Relaxed structures: P63/mmc Ti2AlC(0001) on Pm-3m SrTiO3(100)

9 cells of Ti2AlC(0001) on 5 of SrTiO3(100), with [1-100] along [011]; the film is strained by +4.4% and +0.4% in the plane and −1.1% along its normal. The learned potential PET-MAD placed the film on the substrate, for up to three pairs of terminations. DFT then relaxed up to 6 Å on each side of the interface, with the rest of the substrate held and the rest of the film rigid, and the same atoms of each slab alone.

The interface (18 Al, 18 C, 75 O, 25 Sr and 61 Ti atoms), relaxed in r2SCAN+rVV10:
197
Lattice="3.902 3.902 0 -11.7059 7.804 0 0 0 44.8" pbc="T T F"
O -1.954 1.948 6.944
O 1.948 1.948 6.944
O -5.856 5.85 6.944
O -1.954 5.85 6.944
O -5.856 9.752 6.944
Sr -3.898 3.904 7.153
Sr 0.004 3.904 7.153
Sr -11.702 7.806 7.153
Sr -7.8 7.806 7.153
Sr -3.898 7.806 7.153
Ti -1.95 1.952 8.845
Ti 1.952 1.952 8.845
Ti -5.852 5.854 8.845
Ti -1.95 5.854 8.845
Ti -5.852 9.756 8.845
O -0.001 1.949 8.89
O -1.952 3.9 8.889
O 1.95 3.9 8.889
O -7.805 5.851 8.89
O -3.903 5.851 8.89
O -0.001 5.851 8.89
O -9.756 7.802 8.889
O -5.854 7.802 8.889
O -1.952 7.802 8.889
O -7.805 9.753 8.89
Sr 0.002 0.001 10.898
O -1.952 1.949 10.856
O 1.95 1.949 10.856
Sr -3.9 3.903 10.898
Sr 0.002 3.903 10.898
O -5.854 5.851 10.856
O -1.952 5.851 10.856
Sr -7.802 7.805 10.898
Sr -3.9 7.805 10.898
O -5.854 9.753 10.856
Ti -1.951 1.951 12.791
O 0 1.951 12.791
Ti 1.951 1.951 12.791
O -5.853 3.902 12.791
O -1.951 3.902 12.791
O 1.951 3.902 12.791
O -7.804 5.853 12.791
Ti -5.853 5.853 12.791
O -3.902 5.853 12.791
Ti -1.951 5.853 12.791
O 0 5.853 12.791
O -9.755 7.804 12.791
O -5.853 7.804 12.791
O -7.804 9.755 12.791
Ti -5.853 9.755 12.791
Sr 0 0 14.742
O -1.951 1.951 14.742
O 1.951 1.951 14.742
Sr -3.902 3.902 14.742
Sr 0 3.902 14.742
O -5.853 5.853 14.742
O -1.951 5.853 14.742
Sr -7.804 7.804 14.742
Sr -3.902 7.804 14.742
O -5.853 9.755 14.742
Ti -1.951 1.951 16.693
O 0 1.951 16.693
Ti 1.951 1.951 16.693
O -5.853 3.902 16.693
O -1.951 3.902 16.693
O 1.951 3.902 16.693
O -7.804 5.853 16.693
Ti -5.853 5.853 16.693
O -3.902 5.853 16.693
Ti -1.951 5.853 16.693
O 0 5.853 16.693
O -9.755 7.804 16.693
O -5.853 7.804 16.693
O -7.804 9.755 16.693
Ti -5.853 9.755 16.693
Sr 0 0 18.644
O -1.951 1.951 18.644
O 1.951 1.951 18.644
Sr -3.902 3.902 18.644
Sr 0 3.902 18.644
O -5.853 5.853 18.644
O -1.951 5.853 18.644
Sr -7.804 7.804 18.644
Sr -3.902 7.804 18.644
O -5.853 9.755 18.644
Ti -1.944 1.963 20.559
O 0.016 1.956 20.605
Ti 1.956 1.956 20.556
O -1.937 3.904 20.594
O 1.951 3.922 20.645
O -7.814 5.83 20.615
O -3.909 5.845 20.622
Ti -5.861 5.851 20.559
Ti -1.966 5.854 20.564
O -9.735 7.81 20.649
O -5.878 7.79 20.612
O -1.949 7.786 20.634
O -7.814 9.776 20.646
Ti -5.849 9.751 20.568
O 0.016 5.858 20.672
Sr 0.023 0.028 22.45
Sr -3.937 3.918 22.45
Sr -0.018 3.934 22.416
Sr -7.774 7.771 22.466
Sr -3.932 7.802 22.478
O 1.898 1.999 22.626
O -1.827 2.055 22.63
O -5.883 5.814 22.568
O -1.982 5.771 22.596
O -5.855 9.689 22.574
Ti -2.099 1.932 24.519
Ti -5.875 5.835 24.477
Ti -2.029 5.865 24.497
Ti -9.564 9.753 24.478
Ti -5.82 9.774 24.477
O 2.391 3.991 24.623
O -0.04 5.871 24.606
O -7.852 6.13 24.649
O -10.054 7.835 24.634
O -3.894 5.446 24.718
O -5.516 7.69 24.652
O -2.257 7.764 24.673
O -7.719 9.395 24.719
O -1.778 3.8 25.047
O 0.589 2.319 25.514
Ti 1.945 3.701 26.664
Ti -3.152 4.894 26.721
Ti -0.103 5.818 26.737
Ti -8.226 6.252 26.717
Ti -5.3 7.218 26.703
Ti -2.234 7.988 26.718
Ti -10.565 8.451 26.684
Ti -7.461 9.324 26.746
Ti -0.934 2.804 26.768
C -0.552 1.059 27.847
C -4.875 5.411 27.82
C -1.852 6.233 27.837
C -7.014 7.593 27.819
C -3.969 8.442 27.811
C -9.239 9.739 27.791
C -6.152 10.595 27.805
C -2.727 3.209 27.875
C 0.309 4.108 27.874
Ti -3.569 6.69 28.947
Ti -8.79 7.999 28.932
Ti -7.913 11.039 28.934
Ti 0.777 2.353 29.002
Ti -4.456 3.671 28.975
Ti -1.423 4.528 28.993
Ti 1.634 5.395 28.989
Ti -6.58 5.843 28.982
Ti -5.716 8.883 28.978
Al -0.994 2.773 31.214
Al 2.04 3.64 31.214
Al -3.162 4.941 31.214
Al -0.127 5.808 31.214
Al -8.365 6.242 31.214
Al -5.33 7.109 31.214
Al -2.295 7.976 31.214
Al -10.533 8.409 31.214
Al -7.498 9.277 31.214
Ti 0.75 2.351 33.434
Ti -4.453 3.652 33.434
Ti -1.418 4.519 33.434
Ti 1.617 5.386 33.434
Ti -6.621 5.819 33.434
Ti -3.586 6.686 33.434
Ti -8.789 7.987 33.434
Ti -5.754 8.854 33.434
Ti -7.921 11.022 33.434
C -0.55 1.051 34.566
C -2.718 3.219 34.566
C 0.317 4.086 34.566
C -4.886 5.386 34.566
C -1.851 6.253 34.566
C -7.053 7.554 34.566
C -4.018 8.421 34.566
C -9.221 9.722 34.566
C -6.186 10.589 34.566
Ti -0.983 2.786 35.708
Ti 2.051 3.653 35.708
Ti -3.151 4.954 35.708
Ti -0.116 5.821 35.708
Ti -8.354 6.255 35.708
Ti -5.319 7.122 35.708
Ti -2.284 7.989 35.708
Ti -10.522 8.422 35.708
Ti -7.487 9.289 35.708
Al 0.773 2.367 37.914
Al -4.429 3.668 37.914
Al -1.395 4.535 37.914
Al 1.64 5.402 37.914
Al -6.597 5.835 37.914
Al -3.562 6.702 37.914
Al -8.765 8.003 37.914
Al -5.73 8.87 37.914
Al -7.898 11.038 37.914

The strained slab of P63/mmc Ti2AlC(0001) alone (18 Al, 18 C and 36 Ti atoms), relaxed in r2SCAN+rVV10:
72
Lattice="3.902 3.902 0 -11.7059 7.804 0 0 0 25.6" pbc="T T F"
Ti -0.929 2.758 7.203
Ti 2.106 3.626 7.203
Ti -3.097 4.926 7.203
Ti -0.062 5.793 7.203
Ti -8.299 6.227 7.203
Ti -5.264 7.094 7.203
Ti -2.229 7.961 7.203
Ti -10.467 8.395 7.203
Ti -7.432 9.262 7.203
C -0.498 1.02 8.276
C -2.666 3.188 8.276
C 0.369 4.055 8.276
C -4.833 5.355 8.276
C -1.799 6.223 8.276
C -7.001 7.523 8.276
C -3.966 8.39 8.276
C -9.169 9.691 8.276
C -6.134 10.558 8.276
Ti 0.804 2.322 9.444
Ti -4.399 3.623 9.444
Ti -1.364 4.49 9.444
Ti 1.671 5.357 9.444
Ti -6.567 5.79 9.443
Ti -3.532 6.658 9.443
Ti -8.734 7.958 9.444
Ti -5.699 8.825 9.444
Ti -7.867 10.993 9.444
Al -0.952 2.735 11.678
Al 2.083 3.602 11.678
Al -3.12 4.903 11.678
Al -0.085 5.77 11.678
Al -8.322 6.203 11.678
Al -5.288 7.071 11.678
Al -2.253 7.938 11.678
Al -10.49 8.371 11.678
Al -7.455 9.238 11.678
Ti 0.792 2.313 13.899
Ti -4.411 3.613 13.899
Ti -1.376 4.48 13.899
Ti 1.659 5.348 13.899
Ti -6.579 5.781 13.899
Ti -3.544 6.648 13.899
Ti -8.746 7.949 13.899
Ti -5.711 8.816 13.899
Ti -7.879 10.984 13.899
C -0.508 1.012 15.03
C -2.675 3.18 15.03
C 0.359 4.047 15.03
C -4.843 5.348 15.03
C -1.808 6.215 15.03
C -7.011 7.516 15.03
C -3.976 8.383 15.03
C -9.179 9.683 15.03
C -6.144 10.551 15.03
Ti -0.941 2.748 16.172
Ti 2.094 3.615 16.172
Ti -3.109 4.915 16.172
Ti -0.074 5.783 16.172
Ti -8.311 6.216 16.172
Ti -5.276 7.083 16.172
Ti -2.242 7.95 16.172
Ti -10.479 8.384 16.172
Ti -7.444 9.251 16.172
Al 0.816 2.329 18.378
Al -4.387 3.629 18.378
Al -1.352 4.496 18.378
Al 1.683 5.363 18.378
Al -6.555 5.797 18.378
Al -3.52 6.664 18.378
Al -8.723 7.965 18.378
Al -5.688 8.832 18.378
Al -7.855 11 18.378

The interface (18 Al, 18 C, 75 O, 25 Sr and 61 Ti atoms), relaxed in r2SCAN+rVV10:
197
Lattice="3.902 3.902 0 -11.7059 7.804 0 0 0 44.8" pbc="T T F"
O -1.954 1.948 7.089
O 1.948 1.948 7.089
O -5.856 5.85 7.089
O -1.954 5.85 7.089
O -5.856 9.752 7.089
Sr -3.898 3.904 7.297
Sr 0.004 3.904 7.297
Sr -11.702 7.806 7.297
Sr -7.8 7.806 7.297
Sr -3.898 7.806 7.297
O -0.001 1.949 9.035
Ti -1.95 1.952 8.989
Ti 1.952 1.952 8.989
O -1.952 3.9 9.034
O 1.95 3.9 9.034
O -7.805 5.851 9.035
Ti -5.852 5.854 8.989
O -3.903 5.851 9.035
Ti -1.95 5.854 8.989
O -0.001 5.851 9.035
O -9.756 7.802 9.034
O -5.854 7.802 9.034
O -1.952 7.802 9.034
O -7.805 9.753 9.035
Ti -5.852 9.756 8.989
Sr 0.002 0.001 11.043
O -1.952 1.949 11
O 1.95 1.949 11
Sr -3.9 3.903 11.043
Sr 0.002 3.903 11.043
O -5.854 5.851 11
O -1.952 5.851 11
Sr -7.802 7.805 11.043
Sr -3.9 7.805 11.043
O -5.854 9.753 11
Ti -1.951 1.951 12.935
O 0 1.951 12.935
Ti 1.951 1.951 12.935
O -5.853 3.902 12.935
O -1.951 3.902 12.935
O 1.951 3.902 12.935
O -7.804 5.853 12.935
Ti -5.853 5.853 12.935
O -3.902 5.853 12.935
Ti -1.951 5.853 12.935
O 0 5.853 12.935
O -9.755 7.804 12.935
O -5.853 7.804 12.935
O -7.804 9.755 12.935
Ti -5.853 9.755 12.935
Sr 0 0 14.886
O -1.951 1.951 14.886
O 1.951 1.951 14.886
Sr -3.902 3.902 14.886
Sr 0 3.902 14.886
O -5.853 5.853 14.886
O -1.951 5.853 14.886
Sr -7.804 7.804 14.886
Sr -3.902 7.804 14.886
O -5.853 9.755 14.886
Ti -1.951 1.951 16.837
O 0 1.951 16.837
Ti 1.951 1.951 16.837
O -5.853 3.902 16.837
O -1.951 3.902 16.837
O 1.951 3.902 16.837
O -7.804 5.853 16.837
Ti -5.853 5.853 16.837
O -3.902 5.853 16.837
Ti -1.951 5.853 16.837
O 0 5.853 16.837
O -9.755 7.804 16.837
O -5.853 7.804 16.837
O -7.804 9.755 16.837
Ti -5.853 9.755 16.837
Sr 0 0 18.788
O -1.951 1.951 18.788
O 1.951 1.951 18.788
Sr -3.902 3.902 18.788
Sr 0 3.902 18.788
O -5.853 5.853 18.788
O -1.951 5.853 18.788
Sr -7.804 7.804 18.788
Sr -3.902 7.804 18.788
O -5.853 9.755 18.788
Ti -1.955 1.954 20.703
O -0.02 1.952 20.699
Ti 1.929 1.952 20.677
Ti -5.852 5.845 20.703
O -7.786 5.851 20.707
Ti -1.955 5.853 20.724
Ti -5.832 9.749 20.697
O -5.846 3.903 20.798
O -1.959 3.899 20.799
O 1.945 3.899 20.772
O -3.899 5.854 20.797
O -0.002 5.851 20.796
O -9.757 7.805 20.773
O -5.846 7.806 20.784
O -7.807 9.752 20.836
Sr 3.878 3.909 22.545
Sr -3.896 3.887 22.631
Sr -0.038 3.917 22.617
Sr -7.784 7.784 22.586
Sr -3.896 7.801 22.615
O 1.732 1.969 22.688
O -5.646 9.757 22.719
O -1.924 1.928 22.794
O -1.941 5.848 22.794
O -5.878 5.864 22.781
O -7.798 9.76 24.228
Ti -9.682 9.769 24.477
Ti -5.964 9.77 24.535
Ti -5.884 5.848 24.65
Ti -1.893 1.911 24.671
Ti -1.967 5.86 24.678
O 0.049 2.263 24.824
O -5.449 3.906 24.809
O -2.253 3.909 24.848
O -3.923 6.279 24.811
O -9.686 7.837 24.782
O 2.376 3.857 24.853
O 0.058 5.482 24.854
O -7.809 5.586 24.85
O -6.187 7.828 24.878
Al 2.94 3.499 26.598
Al -4.087 6.563 26.647
Al -9.6 7.882 26.647
Al 0.062 2.38 26.669
Al -5.251 3.811 26.666
Al -2.283 3.97 26.719
Al 0.177 5.362 26.712
Al -7.841 5.622 26.696
Al -6.486 8.071 26.695
Ti -1.425 1.042 28.721
Ti 1.677 1.858 28.705
Ti -5.733 5.371 28.702
Ti -2.602 6.147 28.724
Ti -7.017 10.473 28.666
Ti -3.595 3.161 28.819
Ti -0.514 3.981 28.811
Ti -7.917 7.447 28.779
Ti -4.833 8.281 28.802
C 0.349 0.539 29.821
C -1.832 2.717 29.922
C 1.235 3.576 29.891
C -3.988 4.899 29.898
C -0.942 5.735 29.937
C -9.203 6.151 29.877
C -6.162 7.037 29.92
C -3.091 7.898 29.888
C -8.323 9.211 29.855
Ti -0.065 2.254 31.007
Ti 2.974 3.151 30.976
Ti -5.29 3.595 31.028
Ti -2.256 4.453 31.039
Ti 0.799 5.302 31.036
Ti -7.453 5.731 31.015
Ti -4.403 6.604 31.022
Ti -9.642 7.909 30.984
Ti -6.6 8.786 31.004
Al -1.36 0.995 33.265
Al 1.675 1.862 33.265
Al -3.528 3.163 33.265
Al -0.493 4.03 33.265
Al -5.696 5.33 33.265
Al -2.661 6.198 33.265
Al -7.863 7.498 33.265
Al -4.828 8.365 33.265
Al -6.996 10.533 33.265
Ti -0.072 2.281 35.493
Ti 2.963 3.148 35.493
Ti -5.275 3.582 35.493
Ti -2.24 4.449 35.493
Ti 0.795 5.316 35.493
Ti -7.443 5.75 35.493
Ti -4.408 6.617 35.493
Ti -9.61 7.918 35.493
Ti -6.575 8.785 35.493
C 0.361 0.547 36.632
C -1.807 2.715 36.632
C 1.228 3.582 36.632
C -3.975 4.882 36.632
C -0.94 5.75 36.632
C -9.177 6.183 36.632
C -6.142 7.05 36.632
C -3.107 7.917 36.632
C -8.31 9.218 36.632
Ti -1.375 0.977 37.73
Ti 1.66 1.844 37.73
Ti -3.543 3.144 37.73
Ti -0.508 4.012 37.73
Ti -5.71 5.312 37.73
Ti -2.676 6.179 37.73
Ti -7.878 7.48 37.73
Ti -4.843 8.347 37.73
Ti -7.011 10.515 37.73

The strained slab of P63/mmc Ti2AlC(0001) alone (18 Al, 18 C and 36 Ti atoms), relaxed in r2SCAN+rVV10:
72
Lattice="3.902 3.902 0 -11.7059 7.804 0 0 0 25.6" pbc="T T F"
Al -0.102 2.252 7.21
Al 2.933 3.119 7.21
Al -5.305 3.552 7.21
Al -2.27 4.42 7.21
Al 0.765 5.287 7.21
Al -7.473 5.72 7.21
Al -4.437 6.588 7.21
Al -9.64 7.888 7.21
Al -6.606 8.755 7.21
Ti -1.393 0.961 9.402
Ti 1.642 1.828 9.402
Ti -3.561 3.129 9.402
Ti -0.526 3.996 9.402
Ti -5.729 5.297 9.401
Ti -2.694 6.164 9.402
Ti -7.896 7.465 9.402
Ti -4.862 8.332 9.402
Ti -7.029 10.5 9.402
C 0.34 0.528 10.549
C -1.827 2.696 10.549
C 1.208 3.563 10.549
C -3.995 4.863 10.549
C -0.96 5.73 10.549
C -9.198 6.164 10.549
C -6.163 7.031 10.549
C -3.128 7.898 10.549
C -8.331 9.199 10.549
Ti -0.091 2.264 11.662
Ti 2.943 3.131 11.662
Ti -5.294 3.565 11.662
Ti -2.259 4.432 11.662
Ti 0.776 5.299 11.662
Ti -7.462 5.733 11.662
Ti -4.427 6.6 11.662
Ti -9.63 7.9 11.662
Ti -6.595 8.768 11.662
Al -1.377 0.98 13.918
Al 1.658 1.847 13.918
Al -3.545 3.148 13.918
Al -0.51 4.015 13.918
Al -5.713 5.315 13.918
Al -2.678 6.183 13.918
Al -7.88 7.483 13.918
Al -4.845 8.35 13.918
Al -7.013 10.518 13.918
Ti -0.089 2.266 16.146
Ti 2.946 3.133 16.146
Ti -5.292 3.567 16.146
Ti -2.257 4.434 16.146
Ti 0.778 5.301 16.146
Ti -7.46 5.735 16.146
Ti -4.425 6.602 16.146
Ti -9.627 7.902 16.146
Ti -6.592 8.77 16.146
C 0.344 0.532 17.285
C -1.824 2.7 17.285
C 1.211 3.567 17.285
C -3.991 4.867 17.285
C -0.957 5.735 17.285
C -9.194 6.168 17.285
C -6.159 7.035 17.285
C -3.124 7.902 17.285
C -8.327 9.203 17.285
Ti -1.392 0.962 18.383
Ti 1.643 1.829 18.383
Ti -3.56 3.13 18.383
Ti -0.525 3.997 18.383
Ti -5.727 5.297 18.383
Ti -2.692 6.164 18.383
Ti -7.895 7.465 18.383
Ti -4.86 8.332 18.383
Ti -7.028 10.5 18.383
